Relaxed structures from a DFT study of an O vacancy holding one H in amorphous In-Ga-Zn oxide (In:Ga:Zn = 1:3:6)

They can include metastable forms and reference structures, such as a clean host or a free molecule. Learned potentials proposed many of the starting structures, and made any amorphous part.

A periodic cell (Ga21HIn7O83Zn42, charge +1), relaxed in r2SCAN:
154
Lattice="12.5287 0 0 0 12.5287 0 0 0 12.5287" pbc="T T T"
O 4.809 4.192 0.037
Zn 9.347 4.312 0.011
O 1.623 5.101 0.136
O 10.459 5.946 0.057
Zn 11.666 1.833 0.246
O 4.655 12.077 0.227
Zn 3.506 5.647 0.491
In 8.436 8.877 0.531
Ga 9.468 12.124 0.536
O 6.723 1.99 0.854
O 7.295 5.142 0.856
O 10.438 3.11 1.022
O 6.617 9.768 1.049
O 3.246 9.465 1.068
O 9.733 10.409 1.21
Ga 6.154 3.704 1.268
Zn 4.963 8.62 1.351
O 0.171 10.032 1.504
Zn 1.835 2.115 1.621
O 0.18 0.938 1.683
Zn 1.523 8.523 1.67
Zn 4.814 0.659 1.79
O 0.086 6.627 1.78
Zn 1.125 11.749 1.839
Ga 1.242 5.225 2.044
Zn 10.687 6.736 2.016
O 8.777 7.548 2.048
O 9.364 0.579 2.065
O 2.971 5.805 2.329
Ga 7.712 1.327 2.362
Ga 11.153 10.163 2.482
O 3.239 1.244 2.616
O 0.96 3.552 2.643
Zn 7.935 5.883 2.555
O 6.419 0.081 2.716
Zn 7.033 10.864 2.705
Ga 10.039 3.39 2.773
O 5.275 3.453 2.805
Zn 11.193 0.768 2.978
O 8.225 2.928 3.109
O 9.86 5.218 3.055
O 5.004 7.94 3.13
O 10.961 8.539 3.308
Ga 3.494 7.011 3.606
O 1.983 8.121 3.585
O 1.95 11.4 3.631
O 11.331 11.533 3.678
Zn 9.049 8.534 3.827
O 11.03 2.423 4.005
O 7.576 9.72 4.024
Ga 2.71 0.48 4.171
Ga 5.262 4.589 4.155
O 6.961 5.454 4.17
Zn 0.08 8.072 4.405
Zn 5.78 9.072 4.474
H 7.947 0.72 4.584
Zn 2.543 9.747 4.625
In 0.618 3.064 4.673
Zn 7.662 3.628 4.808
Zn 10.051 5.71 4.939
O 4.257 5.875 4.867
Zn 0.278 11.68 4.936
O 1.162 1.103 4.966
O 11.733 6.625 5.324
O 4.3 10.026 5.33
O 4.073 0.493 5.402
O 1.603 4.836 5.353
O 9.008 7.363 5.388
O 0.702 9.655 5.438
O 5.808 3.357 5.62
Zn 7.137 6.74 5.642
O 9.163 4.145 5.836
Ga 8.058 0.2 6.041
Zn 10.396 2.568 5.96
Ga 5.127 1.722 6.209
O 11.93 3.672 6.315
Ga 0.123 5.394 6.343
O 6.374 8.415 6.264
Zn 3.002 5.734 6.369
O 8.699 11.096 6.545
Zn 4.715 11.52 6.494
O 3.055 7.6 6.746
Zn 7.917 9.433 6.718
O 9.536 1.079 6.835
O 6.386 0.49 6.891
Zn 10.249 7.728 6.867
O 12.365 11.751 6.96
Zn 4.566 8.661 7.051
Ga 0.282 9.888 7.211
Zn 10.405 11.61 7.33
Zn 5.765 4.411 7.426
O 7.13 5.814 7.351
O 11.119 9.291 7.589
O 3.872 4.683 7.817
O 10.607 6.031 7.786
O 4.436 2.004 7.909
In 8.988 4.719 7.861
O 0.799 6.185 7.866
Zn 0.744 0.571 8.087
O 4.342 10.602 8.141
O 1.298 2.518 8.212
O 8.682 8.437 8.264
Ga 3.022 3.069 8.434
Zn 2.111 7.631 8.416
O 7.115 3.408 8.495
O 1.448 9.458 8.504
Zn 6.176 1.601 8.822
Zn 9.412 1.553 8.752
O 10.127 3.314 8.875
In 7.152 7.208 8.976
O 5.351 8.145 9.002
O 11.44 0.862 9.093
Ga 11.949 6.123 9.051
Zn 2.57 10.833 9.176
O 9.714 11.277 9.295
In 12.081 2.944 9.368
O 1.915 0.015 9.506
Zn 3.99 5.583 9.644
In 10.289 9.188 9.589
Ga 5.118 9.83 9.642
O 7.843 0.975 9.711
O 8.477 5.699 9.832
Zn 7.96 11.591 9.915
Ga 7.268 4.251 10.128
O 2.686 6.832 10.069
O 3.194 3.671 10.217
O 5.895 5.517 10.228
O 12.452 4.865 10.332
O 11.392 7.401 10.27
Ga 11.124 12.067 10.325
O 6.52 10.569 10.473
O 11.763 10.389 10.631
O 5.643 1.958 10.765
O 3.614 9.943 10.792
Zn 9.648 6.671 11.011
O 8.827 8.444 11.122
O 0.283 2.217 11.245
Zn 1.678 0.736 11.252
O 8.138 3.292 11.409
Zn 1.519 3.716 11.353
Zn 3.051 8.086 11.447
Ga 7.323 1.587 11.549
Ga 4.2 2.753 11.525
O 10.707 0.293 11.942
In 0.025 6.439 12
Zn 0.411 9.985 12.021
Zn 6.011 5.969 12.112
O 7.884 12.36 12.128
O 1.198 8.18 12.214
Zn 6.267 11.223 12.277
O 2.738 2.044 12.371
Ga 3.335 10.873 12.439
O 1.655 11.614 12.382
O 4.613 7.198 12.513

A periodic cell (Ga21HIn7O83Zn42, charge +1), relaxed in HSE06:
154
Lattice="12.5287 0 0 0 12.5287 0 0 0 12.5287" pbc="T T T"
O 4.8 4.183 0.034
O 10.46 5.934 0.031
O 1.608 5.099 0.128
Zn 11.67 1.819 0.246
O 4.658 12.053 0.243
Zn 3.498 5.633 0.495
In 8.454 8.887 0.543
Ga 9.463 12.131 0.539
O 6.741 2.006 0.851
O 7.263 5.151 0.862
O 10.446 3.103 1.028
O 6.632 9.76 1.037
O 3.244 9.462 1.06
O 9.725 10.423 1.227
Ga 6.145 3.706 1.264
Zn 4.961 8.613 1.345
O 0.164 10.037 1.501
Zn 1.848 2.115 1.631
O 0.19 0.939 1.682
Zn 1.521 8.528 1.663
Zn 4.814 0.623 1.812
O 0.067 6.61 1.761
Zn 1.122 11.746 1.84
Ga 1.229 5.223 2.03
Zn 10.676 6.716 2.004
O 8.784 7.545 2.037
O 9.363 0.587 2.061
O 2.944 5.822 2.318
Ga 7.714 1.336 2.353
Zn 7.933 5.878 2.547
Ga 11.154 10.169 2.485
O 3.244 1.231 2.625
O 6.439 0.082 2.716
O 0.973 3.56 2.651
Zn 7.054 10.862 2.689
Ga 10.033 3.388 2.771
O 5.269 3.469 2.799
Zn 11.197 0.773 2.975
O 8.227 2.925 3.113
O 9.854 5.211 3.06
O 4.986 7.951 3.129
O 10.96 8.554 3.31
Ga 3.485 7.013 3.593
O 1.977 8.122 3.584
O 1.948 11.41 3.642
O 11.34 11.539 3.672
Zn 9.05 8.527 3.826
O 11.029 2.428 3.996
O 7.571 9.71 4.01
Ga 2.703 0.487 4.181
Ga 5.266 4.59 4.156
O 6.958 5.454 4.172
Zn 0.07 8.081 4.415
Zn 5.778 9.069 4.478
H 7.932 0.745 4.598
Zn 2.539 9.749 4.619
In 0.621 3.072 4.669
Zn 7.661 3.631 4.807
O 4.242 5.868 4.839
Zn 10.059 5.704 4.946
Zn 0.277 11.679 4.94
O 1.162 1.122 4.962
O 11.742 6.617 5.329
O 4.297 10.026 5.333
O 4.059 0.502 5.415
O 1.612 4.817 5.37
O 9.02 7.364 5.393
O 0.7 9.659 5.449
O 5.802 3.352 5.617
Zn 7.157 6.735 5.651
O 9.156 4.143 5.849
Zn 10.395 2.571 5.945
Ga 8.053 0.206 6.052
Ga 5.122 1.722 6.212
O 11.927 3.683 6.286
Ga 0.138 5.391 6.34
O 6.381 8.41 6.261
Zn 3.019 5.729 6.364
O 8.686 11.102 6.545
Zn 4.706 11.52 6.492
Zn 7.925 9.426 6.729
O 9.534 1.083 6.837
O 3.075 7.585 6.764
O 6.38 0.497 6.891
Zn 10.257 7.718 6.881
O 12.357 11.753 6.963
Zn 4.573 8.664 7.052
Ga 0.273 9.897 7.215
Zn 10.394 11.617 7.332
Zn 5.77 4.395 7.426
O 7.138 5.801 7.355
O 11.12 9.287 7.599
O 3.876 4.673 7.817
O 10.595 6.024 7.798
O 4.431 2.013 7.906
In 8.993 4.712 7.867
O 0.783 6.188 7.865
Zn 0.737 0.572 8.104
O 4.351 10.598 8.144
O 1.288 2.527 8.227
O 8.686 8.436 8.278
Ga 3.015 3.07 8.431
Zn 2.097 7.634 8.411
O 7.119 3.41 8.505
O 1.448 9.469 8.492
Zn 6.169 1.608 8.831
Zn 9.414 1.564 8.751
O 10.137 3.319 8.879
Ga 11.942 6.115 9.05
In 7.159 7.2 8.95
O 5.385 8.153 9.008
O 11.437 0.863 9.11
Zn 2.582 10.83 9.172
O 9.714 11.272 9.298
In 12.079 2.939 9.384
O 1.922 0.013 9.503
Zn 3.988 5.579 9.633
In 10.299 9.191 9.592
Ga 5.126 9.83 9.641
O 7.845 0.986 9.717
O 8.47 5.711 9.83
Zn 7.962 11.607 9.917
Ga 7.271 4.264 10.126
O 2.698 6.838 10.058
O 3.193 3.663 10.212
O 5.895 5.512 10.228
O 12.445 4.863 10.328
O 11.398 7.399 10.262
Ga 11.114 12.062 10.328
O 6.519 10.584 10.463
O 11.758 10.391 10.633
O 5.636 1.945 10.775
O 3.625 9.941 10.791
Zn 9.649 6.694 11.001
O 8.868 8.475 11.15
O 0.282 2.216 11.245
Zn 1.685 0.733 11.251
Zn 1.522 3.712 11.349
O 8.133 3.301 11.403
Zn 3.047 8.082 11.444
Ga 7.321 1.597 11.548
Ga 4.197 2.752 11.519
O 10.705 0.281 11.946
In 0.019 6.434 11.995
Zn 0.411 9.982 12.02
Zn 5.992 5.964 12.107
O 7.885 12.372 12.131
O 1.186 8.168 12.211
Zn 6.274 11.22 12.27
O 2.739 2.048 12.366
Ga 3.337 10.864 12.434
O 1.663 11.607 12.38
Zn 9.383 4.288 12.511
O 4.598 7.189 12.517

A periodic cell (Ga21HIn7O83Zn42, net moment 1 μB), relaxed in r2SCAN:
154
Lattice="12.5287 0 0 0 12.5287 0 0 0 12.5287" pbc="T T T"
O 4.803 4.192 0.011
O 1.596 5.08 0.122
O 10.457 5.922 0.051
O 4.767 12.021 0.188
Zn 11.7 1.803 0.269
Zn 3.482 5.616 0.464
In 8.436 8.853 0.557
O 6.551 9.552 0.642
Ga 9.449 12.093 0.581
O 6.62 1.988 0.811
O 7.291 5.14 0.838
O 10.476 3.099 1.001
O 3.244 9.441 1.022
O 9.772 10.374 1.202
Ga 6.126 3.717 1.269
Zn 4.994 8.62 1.255
O 0.201 10.034 1.505
Zn 1.901 2.09 1.619
O 0.223 0.923 1.703
Zn 1.538 8.511 1.654
Zn 4.941 0.568 1.766
O 0.093 6.623 1.757
Zn 1.183 11.736 1.823
Ga 1.236 5.216 2.031
Zn 10.703 6.735 2.023
O 9.362 0.546 2.134
O 8.777 7.526 2.093
Ga 7.739 1.417 2.226
O 2.958 5.814 2.304
O 3.289 1.11 2.537
Ga 11.179 10.149 2.473
O 1.006 3.532 2.632
Zn 7.978 5.805 2.568
Ga 10.071 3.407 2.748
O 5.202 3.513 2.783
O 6.509 0.239 2.891
O 8.222 3.049 2.926
Zn 11.223 0.751 2.981
O 5.049 7.95 3.047
O 9.916 5.223 3.055
O 10.996 8.527 3.307
Ga 3.537 7.034 3.542
O 2.012 8.122 3.569
O 1.943 11.358 3.634
O 11.307 11.51 3.694
Zn 9.092 8.501 3.835
Zn 7.495 11.541 3.87
O 11.02 2.411 3.989
Ga 2.723 0.44 4.124
Ga 5.287 4.601 4.17
O 7.019 5.36 4.193
O 7.687 9.754 4.227
Zn 0.105 8.037 4.409
Zn 5.811 9.087 4.374
Zn 2.554 9.723 4.637
In 0.624 3.027 4.651
Zn 7.675 3.413 4.81
O 4.302 5.943 4.832
O 1.164 1.069 4.903
Zn 0.279 11.663 4.928
Zn 10.102 5.671 4.967
H 7.757 1.71 5.124
O 11.851 6.48 5.186
O 4.34 10.049 5.261
O 4.037 0.5 5.396
O 1.706 4.703 5.418
O 9.038 7.316 5.382
O 0.696 9.631 5.443
O 5.678 3.407 5.65
Zn 7.156 6.689 5.616
O 9.167 4.121 5.818
Zn 10.387 2.544 5.967
Ga 7.956 0.291 6.093
Ga 5.025 1.771 6.219
O 6.326 8.35 6.175
O 11.941 3.638 6.287
Ga 0.197 5.334 6.313
Zn 3.059 5.756 6.33
Zn 4.687 11.53 6.48
O 3.01 7.624 6.704
Zn 7.778 9.455 6.691
O 9.59 0.981 6.827
O 6.263 0.54 6.952
Zn 10.087 7.772 6.957
Zn 4.55 8.651 6.99
O 12.345 11.754 6.951
O 8.32 11.215 7.101
Ga 0.228 9.885 7.201
Zn 5.748 4.425 7.429
O 7.125 5.82 7.359
Zn 10.371 11.628 7.412
O 11.033 9.351 7.564
O 10.565 6.053 7.75
O 3.861 4.74 7.839
In 8.96 4.707 7.831
O 0.779 6.163 7.847
O 4.35 2.041 7.921
Zn 0.718 0.562 8.104
O 4.25 10.539 8.066
O 1.267 2.521 8.237
O 8.62 8.465 8.262
Ga 2.974 3.135 8.431
Zn 2.084 7.619 8.384
O 7.098 3.407 8.488
O 1.366 9.425 8.508
Zn 9.414 1.539 8.769
Zn 6.133 1.604 8.799
O 10.126 3.297 8.808
Ga 11.913 6.112 9.011
In 7.142 7.185 9.004
O 5.352 8.147 8.97
O 11.424 0.859 9.136
Zn 7.84 11.526 9.117
Zn 2.516 10.785 9.167
O 9.747 11.267 9.345
In 12.06 2.937 9.388
O 1.899 12.512 9.495
In 10.279 9.206 9.636
Ga 5.098 9.844 9.577
O 7.831 0.915 9.652
Zn 3.997 5.618 9.665
O 8.484 5.664 9.831
O 2.662 6.849 10.042
Ga 7.263 4.222 10.136
O 3.182 3.699 10.222
O 5.909 5.521 10.229
O 11.387 7.395 10.236
O 6.5 10.765 10.193
O 12.413 4.862 10.309
Ga 11.096 12.065 10.384
O 5.65 1.975 10.72
O 11.791 10.398 10.65
O 3.62 9.944 10.758
Zn 9.649 6.652 11.007
O 8.868 8.423 11.129
Zn 1.692 0.716 11.238
O 0.285 2.196 11.249
O 8.148 3.233 11.392
Zn 1.523 3.681 11.363
Zn 3.039 8.093 11.434
Ga 7.321 1.512 11.485
Ga 4.212 2.754 11.501
O 10.714 0.273 12.011
In 0.015 6.429 11.974
Zn 0.444 9.99 12.026
Zn 6.011 5.987 12.122
Zn 6.383 11.147 12.105
O 1.184 8.166 12.199
O 2.749 2.038 12.342
O 7.857 12.422 12.272
Ga 3.403 10.871 12.424
O 1.711 11.61 12.379
Zn 9.35 4.276 12.52
O 4.553 7.15 12.461

A periodic cell (Ga21HIn7O83Zn42, net moment 1 μB), relaxed in HSE06:
154
Lattice="12.5287 0 0 0 12.5287 0 0 0 12.5287" pbc="T T T"
O 4.789 4.179 0.004
O 10.478 5.879 0.018
O 1.578 5.067 0.12
O 4.765 11.994 0.22
Zn 11.704 1.786 0.269
Zn 3.469 5.591 0.481
O 6.533 9.49 0.549
In 8.433 8.876 0.598
Ga 9.426 12.104 0.593
O 6.643 2.009 0.809
O 7.252 5.15 0.845
O 10.471 3.067 1.02
O 3.234 9.431 1.006
Zn 4.984 8.6 1.247
O 9.771 10.391 1.208
Ga 6.113 3.721 1.261
O 0.196 10.036 1.506
Zn 1.903 2.087 1.63
Zn 1.532 8.508 1.648
O 0.221 0.918 1.705
O 0.078 6.607 1.74
Zn 4.933 0.521 1.81
Zn 1.178 11.731 1.827
Ga 1.218 5.209 2.025
Zn 10.697 6.712 2.007
O 8.807 7.499 2.061
O 9.323 0.533 2.157
Ga 7.718 1.443 2.243
O 2.927 5.816 2.306
Ga 11.176 10.151 2.472
O 3.28 1.101 2.552
O 1.004 3.534 2.644
Zn 7.977 5.796 2.558
Ga 10.065 3.405 2.757
O 5.201 3.535 2.779
O 6.501 0.278 2.931
O 8.223 3.057 2.947
Zn 11.212 0.752 2.981
O 5.017 7.955 3.044
O 9.918 5.214 3.064
O 10.994 8.541 3.31
Ga 3.524 7.031 3.536
O 2 8.118 3.568
O 1.936 11.366 3.649
O 11.308 11.513 3.688
Zn 9.083 8.494 3.823
Zn 7.583 11.56 3.818
O 7.64 9.738 3.888
O 11.015 2.409 3.988
Ga 2.707 0.448 4.138
Ga 5.301 4.611 4.168
O 7.018 5.384 4.199
Zn 5.823 9.139 4.32
Zn 0.091 8.043 4.414
Zn 2.544 9.72 4.627
In 0.624 3.03 4.655
Zn 7.677 3.431 4.823
O 4.285 5.93 4.812
O 1.153 1.08 4.904
Zn 0.27 11.654 4.933
Zn 10.105 5.68 4.971
H 7.775 1.68 5.109
O 11.862 6.469 5.188
O 4.335 10.049 5.251
O 4.017 0.518 5.409
O 1.709 4.68 5.439
O 9.058 7.34 5.392
O 0.687 9.632 5.457
O 5.692 3.404 5.642
Zn 7.181 6.717 5.623
O 9.165 4.127 5.84
Zn 10.383 2.546 5.956
Ga 7.96 0.287 6.107
O 6.372 8.412 6.124
Ga 5.036 1.771 6.213
O 11.94 3.639 6.272
Ga 0.204 5.328 6.312
Zn 3.069 5.747 6.327
Zn 4.669 11.534 6.465
O 3.047 7.61 6.71
O 9.587 0.982 6.837
O 6.269 0.546 6.942
Zn 4.575 8.664 6.949
Zn 7.758 9.442 6.865
Zn 10.092 7.768 6.984
O 12.335 11.752 6.96
O 8.32 11.214 7.115
Ga 0.214 9.889 7.209
Zn 5.759 4.42 7.421
O 7.133 5.827 7.359
Zn 10.368 11.632 7.431
O 11.029 9.35 7.596
O 3.869 4.725 7.837
In 8.97 4.712 7.843
O 10.565 6.048 7.763
O 0.771 6.173 7.837
O 4.359 2.048 7.91
Zn 0.711 0.561 8.12
O 4.25 10.546 8.057
O 1.264 2.524 8.247
O 8.631 8.432 8.329
Ga 2.976 3.127 8.423
Zn 2.088 7.628 8.367
O 7.103 3.421 8.5
O 1.368 9.434 8.496
Zn 6.132 1.616 8.805
Zn 9.419 1.557 8.769
O 10.137 3.311 8.822
O 5.407 8.183 8.928
Ga 11.922 6.11 9.01
In 7.135 7.15 9.017
O 11.419 0.861 9.153
Zn 2.525 10.786 9.157
Zn 7.852 11.555 9.156
In 12.064 2.935 9.394
O 9.75 11.26 9.361
O 1.908 12.513 9.493
Ga 5.098 9.854 9.562
O 7.836 0.939 9.659
Zn 3.988 5.598 9.657
In 10.305 9.211 9.672
O 8.486 5.67 9.844
O 2.689 6.864 10.02
Ga 7.271 4.232 10.142
O 3.184 3.684 10.213
O 5.915 5.526 10.232
O 11.403 7.388 10.235
O 6.479 10.795 10.178
O 12.426 4.856 10.295
Ga 11.085 12.071 10.399
O 5.642 1.961 10.73
O 11.801 10.417 10.657
O 3.629 9.944 10.751
Zn 9.656 6.678 11.016
Zn 1.695 0.71 11.238
O 0.279 2.192 11.246
O 8.945 8.46 11.191
O 8.147 3.236 11.388
Zn 1.526 3.672 11.357
Zn 3.032 8.088 11.431
Ga 7.315 1.519 11.493
Ga 4.206 2.746 11.498
O 10.689 0.273 12.019
In 0.015 6.417 11.969
Zn 0.448 9.985 12.032
Zn 5.988 5.989 12.126
Zn 6.376 11.138 12.098
O 1.171 8.151 12.194
O 2.742 2.042 12.338
O 7.845 12.423 12.268
Ga 3.404 10.859 12.418
O 1.72 11.605 12.382
Zn 9.403 4.234 12.484
O 4.519 7.127 12.465

A periodic cell (Ga21HIn7O83Zn42, charge -1), relaxed in r2SCAN:
154
Lattice="12.5287 0 0 0 12.5287 0 0 0 12.5287" pbc="T T T"
O 4.781 4.169 0.028
O 10.498 5.867 0.023
O 1.566 5.052 0.127
O 4.753 12.029 0.173
Zn 11.746 1.781 0.28
O 6.44 9.42 0.378
Zn 3.455 5.572 0.483
Ga 9.456 12.113 0.575
In 8.357 8.936 0.721
O 6.65 1.989 0.809
O 7.224 5.159 0.866
O 10.571 3.111 1.014
O 3.217 9.464 1.025
Zn 4.948 8.6 1.233
O 9.805 10.404 1.196
Ga 6.122 3.7 1.28
O 0.206 10.031 1.521
Zn 1.915 2.08 1.634
O 0.244 0.909 1.724
Zn 1.532 8.502 1.66
Zn 4.955 0.489 1.815
O 0.084 6.622 1.759
Zn 1.208 11.723 1.845
Ga 1.205 5.202 2.041
Zn 10.699 6.707 2.006
O 9.393 0.606 2.096
O 8.826 7.447 2.052
Ga 7.723 1.391 2.268
O 2.925 5.801 2.316
O 3.278 1.053 2.53
Ga 11.176 10.152 2.487
Zn 7.987 5.759 2.571
Ga 10.073 3.39 2.743
O 1.019 3.517 2.657
O 6.531 0.158 2.848
O 5.198 3.502 2.797
O 8.228 3.051 2.905
Zn 11.222 0.75 2.988
O 5.022 7.942 3.016
O 9.928 5.202 3.065
O 10.976 8.542 3.331
O 7.589 9.694 3.424
Ga 3.528 7.031 3.536
O 2.002 8.119 3.574
O 1.942 11.341 3.668
O 11.321 11.515 3.701
Zn 9.034 8.501 3.808
O 11.023 2.41 4.003
Zn 7.625 11.503 3.973
Ga 2.725 0.429 4.143
Ga 5.293 4.59 4.186
O 7.032 5.348 4.222
Zn 5.863 9.202 4.216
Zn 0.083 8.035 4.409
In 0.616 3.009 4.676
Zn 2.557 9.705 4.657
Zn 7.712 3.421 4.823
O 4.308 5.953 4.818
O 1.165 1.055 4.924
Zn 0.276 11.649 4.947
Zn 10.117 5.702 4.965
O 11.9 6.42 5.131
O 4.37 10.05 5.221
H 7.651 1.876 5.296
O 4.042 0.513 5.399
O 9.063 7.363 5.382
O 1.726 4.654 5.468
O 0.688 9.606 5.465
Zn 7.177 6.728 5.606
O 5.558 3.455 5.695
O 9.2 4.175 5.834
Ga 7.956 0.155 5.996
Zn 10.352 2.541 5.967
O 6.425 8.472 6.035
Ga 5.058 1.767 6.224
O 11.941 3.61 6.329
Ga 0.205 5.31 6.321
Zn 3.085 5.743 6.325
Zn 4.756 11.54 6.45
O 3.067 7.622 6.677
O 9.569 0.946 6.798
O 6.269 0.506 6.949
Zn 4.607 8.679 6.883
Zn 10.036 7.804 7.006
Zn 7.712 9.455 6.974
O 12.336 11.738 6.963
Ga 0.198 9.871 7.217
O 8.316 11.191 7.248
Zn 5.747 4.445 7.429
O 7.111 5.867 7.36
Zn 10.348 11.619 7.453
O 11.001 9.365 7.618
O 10.553 6.076 7.749
In 8.951 4.726 7.846
O 0.76 6.208 7.824
O 4.373 2.025 7.938
O 3.855 4.744 7.863
O 4.215 10.552 8.02
Zn 0.72 0.559 8.092
O 1.286 2.509 8.233
Zn 2.119 7.62 8.341
Ga 2.994 3.119 8.427
O 8.617 8.418 8.392
O 7.096 3.448 8.509
O 1.361 9.404 8.499
Zn 9.406 1.541 8.712
Zn 6.159 1.602 8.791
O 10.112 3.305 8.816
O 5.408 8.221 8.859
Ga 11.906 6.14 9.005
O 11.427 0.865 9.108
In 7.108 7.137 9.078
Zn 2.497 10.782 9.134
Zn 7.852 11.576 9.18
In 12.062 2.945 9.348
O 9.755 11.278 9.428
Ga 5.074 9.882 9.532
O 1.896 12.508 9.49
O 7.849 0.964 9.672
Zn 3.976 5.582 9.697
In 10.287 9.23 9.732
O 8.489 5.668 9.882
O 2.669 6.857 10.009
O 3.183 3.683 10.228
Ga 7.261 4.223 10.175
O 6.427 10.861 10.158
O 12.429 4.863 10.271
O 5.903 5.539 10.264
O 11.384 7.397 10.254
Ga 11.133 12.091 10.39
O 11.865 10.432 10.632
O 5.674 2.018 10.723
O 3.605 9.937 10.735
Zn 9.614 6.715 11.084
Zn 1.687 0.708 11.232
O 0.278 2.187 11.22
O 8.949 8.499 11.288
O 8.175 3.239 11.414
Zn 1.516 3.663 11.354
Zn 3.016 8.092 11.412
Ga 7.331 1.518 11.511
Ga 4.211 2.735 11.514
O 10.732 0.289 12.012
In 0.016 6.419 11.961
Zn 0.448 9.994 12.05
Zn 6.364 11.152 12.083
Zn 5.979 6.012 12.174
O 1.179 8.157 12.203
O 7.864 12.396 12.248
O 2.734 2.032 12.342
Zn 9.475 4.212 12.443
O 4.471 7.12 12.45
Ga 3.4 10.87 12.402
O 1.71 11.617 12.386

A periodic cell (Ga21HIn7O83Zn42, charge -1), relaxed in HSE06:
154
Lattice="12.5287 0 0 0 12.5287 0 0 0 12.5287" pbc="T T T"
O 4.778 4.165 0.019
O 1.558 5.05 0.121
O 4.753 12.002 0.195
Zn 11.741 1.769 0.275
O 6.475 9.416 0.405
Zn 3.454 5.563 0.491
Ga 9.445 12.118 0.579
In 8.387 8.929 0.697
O 6.668 2.01 0.804
O 7.199 5.172 0.872
O 10.571 3.107 1.016
O 3.22 9.447 1.006
Zn 4.96 8.592 1.228
O 9.792 10.413 1.206
Ga 6.118 3.706 1.275
O 0.2 10.034 1.515
Zn 1.922 2.08 1.64
O 0.247 0.913 1.717
O 0.067 6.603 1.742
Zn 1.531 8.507 1.652
Zn 4.945 0.464 1.831
Zn 1.197 11.724 1.843
Ga 1.197 5.199 2.028
Zn 10.688 6.694 1.992
O 8.828 7.459 2.042
O 9.388 0.615 2.09
Ga 7.72 1.401 2.261
O 2.901 5.82 2.304
O 3.28 1.057 2.545
Ga 11.175 10.157 2.482
Zn 7.978 5.769 2.564
Ga 10.065 3.392 2.737
O 1.027 3.526 2.663
O 6.535 0.172 2.845
O 5.191 3.526 2.786
O 8.229 3.049 2.91
Zn 11.219 0.757 2.981
O 5.001 7.955 3.02
O 9.918 5.201 3.061
O 10.978 8.555 3.327
Ga 3.517 7.034 3.527
O 7.587 9.698 3.488
O 1.995 8.124 3.57
O 1.941 11.356 3.671
O 11.329 11.521 3.687
Zn 9.041 8.506 3.806
O 11.022 2.418 3.989
Zn 7.627 11.519 3.973
Ga 2.719 0.439 4.152
Ga 5.289 4.592 4.186
O 7.02 5.357 4.221
Zn 5.855 9.187 4.237
Zn 0.077 8.044 4.414
Zn 2.553 9.714 4.643
In 0.617 3.017 4.671
Zn 7.712 3.439 4.82
O 4.283 5.942 4.796
O 1.163 1.072 4.918
Zn 0.272 11.651 4.946
Zn 10.119 5.706 4.959
O 11.896 6.433 5.152
O 4.361 10.051 5.233
H 7.63 1.894 5.319
O 4.03 0.521 5.409
O 9.068 7.368 5.386
O 1.716 4.65 5.472
O 0.684 9.618 5.47
Zn 7.191 6.728 5.617
O 5.543 3.454 5.688
O 9.201 4.18 5.84
Zn 10.35 2.542 5.945
Ga 7.952 0.161 6.014
O 6.42 8.462 6.057
Ga 5.057 1.768 6.225
O 11.939 3.613 6.303
Ga 0.202 5.308 6.32
Zn 3.087 5.733 6.321
Zn 4.748 11.544 6.453
O 3.077 7.605 6.697
O 9.563 0.957 6.806
Zn 4.6 8.682 6.894
O 6.261 0.514 6.956
Zn 10.051 7.785 7.014
Zn 7.721 9.448 6.981
O 12.325 11.742 6.965
Ga 0.194 9.883 7.217
O 8.308 11.191 7.256
Zn 5.752 4.426 7.426
O 7.125 5.846 7.361
Zn 10.339 11.627 7.454
O 11.011 9.353 7.625
In 8.964 4.717 7.845
O 10.557 6.061 7.762
O 0.757 6.192 7.828
O 4.366 2.032 7.933
O 3.857 4.734 7.861
O 4.239 10.546 8.031
Zn 0.712 0.558 8.109
O 1.276 2.518 8.247
Zn 2.102 7.625 8.341
Ga 2.989 3.119 8.426
O 8.627 8.405 8.392
O 7.103 3.444 8.512
O 1.367 9.421 8.483
Zn 9.404 1.553 8.714
Zn 6.151 1.601 8.797
O 10.122 3.311 8.829
O 5.435 8.219 8.881
Ga 11.912 6.126 9.008
In 7.117 7.125 9.047
O 11.425 0.865 9.127
Zn 2.52 10.781 9.13
Zn 7.857 11.579 9.195
In 12.061 2.936 9.365
O 9.761 11.269 9.424
Ga 5.088 9.874 9.543
O 1.905 12.505 9.486
O 7.85 0.967 9.678
Zn 3.976 5.583 9.679
In 10.306 9.23 9.723
O 8.488 5.675 9.871
O 2.683 6.865 10.003
O 3.184 3.678 10.223
Ga 7.271 4.233 10.163
O 11.4 7.393 10.245
O 6.436 10.848 10.17
O 12.425 4.854 10.274
O 5.912 5.535 10.253
Ga 11.122 12.085 10.394
O 11.858 10.432 10.636
O 5.662 1.992 10.73
O 3.616 9.935 10.735
Zn 9.629 6.722 11.056
Zn 1.697 0.704 11.23
O 0.28 2.185 11.223
O 8.993 8.511 11.286
O 8.169 3.246 11.403
Zn 1.521 3.66 11.35
Zn 3.015 8.086 11.418
Ga 7.326 1.524 11.509
Ga 4.21 2.736 11.507
O 10.724 0.276 12.014
In 0.013 6.413 11.961
Zn 0.451 9.99 12.047
Zn 6.371 11.144 12.094
Zn 5.967 6 12.156
O 1.166 8.146 12.199
O 2.738 2.036 12.337
O 7.86 12.408 12.251
Zn 9.5 4.193 12.418
Ga 3.4 10.858 12.399
O 1.719 11.61 12.384
O 10.499 5.861 12.525
O 4.47 7.111 12.455
